Relaxed crystal structures

LaRhB (R3m), relaxed in r2SCAN:
{"group": "R3m", "cell": {"a": 3.525, "c": 15.112}, "sites": [["La", "3a", 0, 0, 0], ["Rh", "3a", 0, 0, 0.5001], ["B", "3a", 0, 0, 0.2016]]}

LaRhB (Pbam), relaxed in r2SCAN:
{"group": "Pbam", "cell": {"a": 7.984, "b": 6.372, "c": 4.22}, "sites": [["La", "4h", 0.3779, 0.2412, 0.5], ["Rh", "4g", 0.1566, 0.3933, 0], ["B", "4g", 0.0937, 0.0608, 0]]}

LaRhB (P4/nmm), relaxed in r2SCAN:
{"group": "P4/nmm", "origin": 2, "cell": {"a": 3.841, "c": 8.215}, "sites": [["La", "2c", 0.25, 0.25, 0.7015], ["Rh", "2a", 0.75, 0.25, 0], ["B", "2c", 0.25, 0.25, 0.1199]]}

LaRhB (Cmmm), relaxed in r2SCAN:
{"group": "Cmmm", "cell": {"a": 4.129, "b": 38.613, "c": 4.109}, "sites": [["La", "4i", 0, 0.054, 0], ["La", "4i", 0, 0.355, 0], ["La", "4j", 0, 0.2094, 0.5], ["Rh", "4j", 0, 0.4132, 0.5], ["Rh", "4j", 0, 0.1305, 0.5], ["Rh", "4i", 0, 0.2758, 0], ["B", "4j", 0, 0.4668, 0.5], ["B", "4h", 0.2015, 0, 0.5], ["B", "4l", 0, 0.5, 0.2013]]}

LaRhB (Amm2), relaxed in r2SCAN:
{"group": "Amm2", "cell": {"a": 4.081, "b": 4.113, "c": 128.33}, "sites": [["La", "2a", 0, 0, 0.0164], ["La", "2a", 0, 0, 0.9839], ["La", "2a", 0, 0, 0.049], ["La", "2a", 0, 0, 0.5765], ["La", "2b", 0.5, 0, 0.0961], ["La", "2b", 0.5, 0, 0.6207], ["La", "2a", 0, 0, 0.1403], ["La", "2a", 0, 0, 0.6649], ["La", "2b", 0.5, 0, 0.1844], ["La", "2b", 0.5, 0, 0.7092], ["La", "2a", 0, 0, 0.2469], ["La", "2a", 0, 0, 0.7717], ["La", "2b", 0.5, 0, 0.2913], ["La", "2b", 0.5, 0, 0.8159], ["La", "2a", 0, 0, 0.3354], ["La", "2a", 0, 0, 0.86], ["La", "2b", 0.5, 0, 0.3796], ["La", "2b", 0.5, 0, 0.9042], ["La", "2a", 0, 0, 0.4239], ["La", "2a", 0, 0, 0.9513], ["Rh", "2b", 0.5, 0, 0.5587], ["Rh", "2b", 0.5, 0, 0.0722], ["Rh", "2a", 0, 0, 0.6007], ["Rh", "2a", 0, 0, 0.1163], ["Rh", "2b", 0.5, 0, 0.6448], ["Rh", "2b", 0.5, 0, 0.1605], ["Rh", "2a", 0, 0, 0.6893], ["Rh", "2a", 0, 0, 0.2051], ["Rh", "2b", 0.5, 0, 0.2281], ["Rh", "2a", 0, 0, 0.728], ["Rh", "2b", 0.5, 0, 0.751], ["Rh", "2b", 0.5, 0, 0.2668], ["Rh", "2a", 0, 0, 0.7956], ["Rh", "2a", 0, 0, 0.3113], ["Rh", "2b", 0.5, 0, 0.8399], ["Rh", "2b", 0.5, 0, 0.3555], ["Rh", "2a", 0, 0, 0.884], ["Rh", "2a", 0, 0, 0.3997], ["Rh", "2b", 0.5, 0, 0.9281], ["Rh", "2b", 0.5, 0, 0.4416], ["B", "2b", 0.5, 0, 0.5099], ["B", "2b", 0.5, 0, 0.4904], ["B", "2b", 0.5, 0, 0.5229], ["B", "2b", 0.5, 0, 0.4774], ["B", "2b", 0.5, 0, 0.5426], ["B", "2b", 0.5, 0, 0.4577], ["B", "4c", 0.1999, 0, 0.5002], ["B", "4c", 0.2007, 0, 0.5326], ["B", "4c", 0.2007, 0, 0.4677], ["B", "4e", 0.5, 0.1998, 0.0002], ["B", "4e", 0.5, 0.2008, 0.0326], ["B", "4e", 0.5, 0.2008, 0.9677], ["B", "2a", 0, 0, 0.2214], ["B", "2b", 0.5, 0, 0.7347]]}

LaRhB (Cmmm), relaxed in r2SCAN:
{"group": "Cmmm", "cell": {"a": 4.104, "b": 140.626, "c": 4.065}, "sites": [["La", "4i", 0, 0.0148, 0], ["La", "4i", 0, 0.043, 0], ["La", "4j", 0, 0.4233, 0.5], ["La", "4j", 0, 0.0994, 0.5], ["La", "4i", 0, 0.3827, 0], ["La", "4i", 0, 0.1398, 0], ["La", "4j", 0, 0.3423, 0.5], ["La", "4j", 0, 0.1803, 0.5], ["La", "4i", 0, 0.3018, 0], ["La", "4i", 0, 0.2208, 0], ["La", "4j", 0, 0.2613, 0.5], ["Rh", "4i", 0, 0.4409, 0], ["Rh", "4j", 0, 0.0591, 0.5], ["Rh", "4i", 0, 0.0803, 0], ["Rh", "4i", 0, 0.4053, 0], ["Rh", "4j", 0, 0.1211, 0.5], ["Rh", "4j", 0, 0.3644, 0.5], ["Rh", "4i", 0, 0.1618, 0], ["Rh", "4i", 0, 0.3239, 0], ["Rh", "4j", 0, 0.2023, 0.5], ["Rh", "4j", 0, 0.2833, 0.5], ["Rh", "4i", 0, 0.2428, 0], ["B", "4j", 0, 0.4911, 0.5], ["B", "4j", 0, 0.4793, 0.5], ["B", "4j", 0, 0.4611, 0.5], ["B", "4j", 0, 0.4482, 0.5], ["B", "4i", 0, 0.0653, 0], ["B", "4h", 0.1997, 0, 0.5], ["B", "4l", 0, 0.5, 0.1996], ["B", "8q", 0.2004, 0.0296, 0.5], ["B", "8n", 0, 0.4704, 0.2004]]}

LaRhB (C2/m), relaxed in r2SCAN:
{"group": "C2/m", "cell": {"a": 9.956, "b": 3.265, "c": 7.781, "beta": 122.66}, "sites": [["La", "4i", 0.3102, 0, 0.3766], ["Rh", "4i", 0.0517, 0, 0.8522], ["B", "4i", 0.6975, 0, 0.9864]]}

LaRhB (C2/m), relaxed in r2SCAN:
{"group": "C2/m", "cell": {"a": 8.564, "b": 3.988, "c": 6.596, "beta": 91.04}, "sites": [["La", "4i", 0.629, 0, 0.3198], ["Rh", "4i", 0.6895, 0, 0.8762], ["B", "4i", 0.0913, 0, 0.9425]]}

LaRhB (C2/m), relaxed in r2SCAN:
{"group": "C2/m", "cell": {"a": 9.954, "b": 3.712, "c": 7.978, "beta": 135.74}, "sites": [["La", "4i", 0.7734, 0, 0.3406], ["Rh", "4i", 0.614, 0, 0.8557], ["B", "4i", 0.0483, 0, 0.9334]]}

LaRhB (P213), relaxed in r2SCAN:
{"group": "P2_13", "cell": {"a": 5.981}, "sites": [["La", "4a", 0.1333, 0.1333, 0.1333], ["Rh", "4a", 0.4054, 0.4054, 0.4054], ["B", "4a", 0.844, 0.844, 0.844]]}

LaRhB (Pnma), relaxed in r2SCAN:
{"group": "Pnma", "cell": {"a": 6.646, "b": 3.715, "c": 9.08}, "sites": [["La", "4c", 0.033, 0.25, 0.6893], ["Rh", "4c", 0.145, 0.25, 0.0312], ["B", "4c", 0.8178, 0.25, 0.0605]]}

LaRhB (Pmma), relaxed in r2SCAN:
{"group": "Pmma", "cell": {"a": 5.903, "b": 4.195, "c": 35.341}, "sites": [["La", "2e", 0.25, 0, 0.0407], ["La", "2e", 0.25, 0, 0.8777], ["La", "2e", 0.25, 0, 0.2046], ["La", "2f", 0.25, 0.5, 0.7601], ["La", "2f", 0.25, 0.5, 0.3145], ["La", "2e", 0.25, 0, 0.648], ["La", "2e", 0.25, 0, 0.4259], ["La", "2f", 0.25, 0.5, 0.5371], ["Rh", "2e", 0.25, 0, 0.1234], ["Rh", "4j", 0.0096, 0.5, 0.1631], ["Rh", "4i", -0.0024, 0, 0.2782], ["Rh", "4j", 0.0003, 0.5, 0.3892], ["Rh", "2c", 0, 0, 0.5], ["B", "4j", 0.6004, 0.5, 0.0168], ["B", "4j", 0.5972, 0.5, 0.0672], ["B", "4k", 0.25, 0.2023, 0.9579], ["B", "4j", 0.3923, 0.5, 0.1016]]}

LaRhB (P21/c), relaxed in r2SCAN:
{"group": "P2_1/c", "cell": {"a": 5.519, "b": 6.81, "c": 7.065, "beta": 120.78}, "sites": [["La", "4e", 0.1598, 0.0707, 0.3276], ["Rh", "4e", 0.4207, 0.6298, 0.6021], ["B", "4e", 0.42, 0.6566, 0.3036]]}

LaRuB (P21/c), relaxed in r2SCAN:
{"group": "P2_1/c", "cell": {"a": 5.637, "b": 7.223, "c": 6.601, "beta": 121.99}, "sites": [["La", "4e", 0.1529, 0.0943, 0.3364], ["Ru", "4e", 0.4115, 0.6356, 0.5941], ["B", "4e", 0.4434, 0.6344, 0.2925]]}

LaRuB (Pnma), relaxed in r2SCAN:
{"group": "Pnma", "cell": {"a": 6.516, "b": 4.067, "c": 8.884}, "sites": [["La", "4c", -0.0444, 0.25, 0.683], ["Ru", "4c", 0.1379, 0.25, 0.0355], ["B", "4c", 0.8229, 0.25, -0.0075]]}
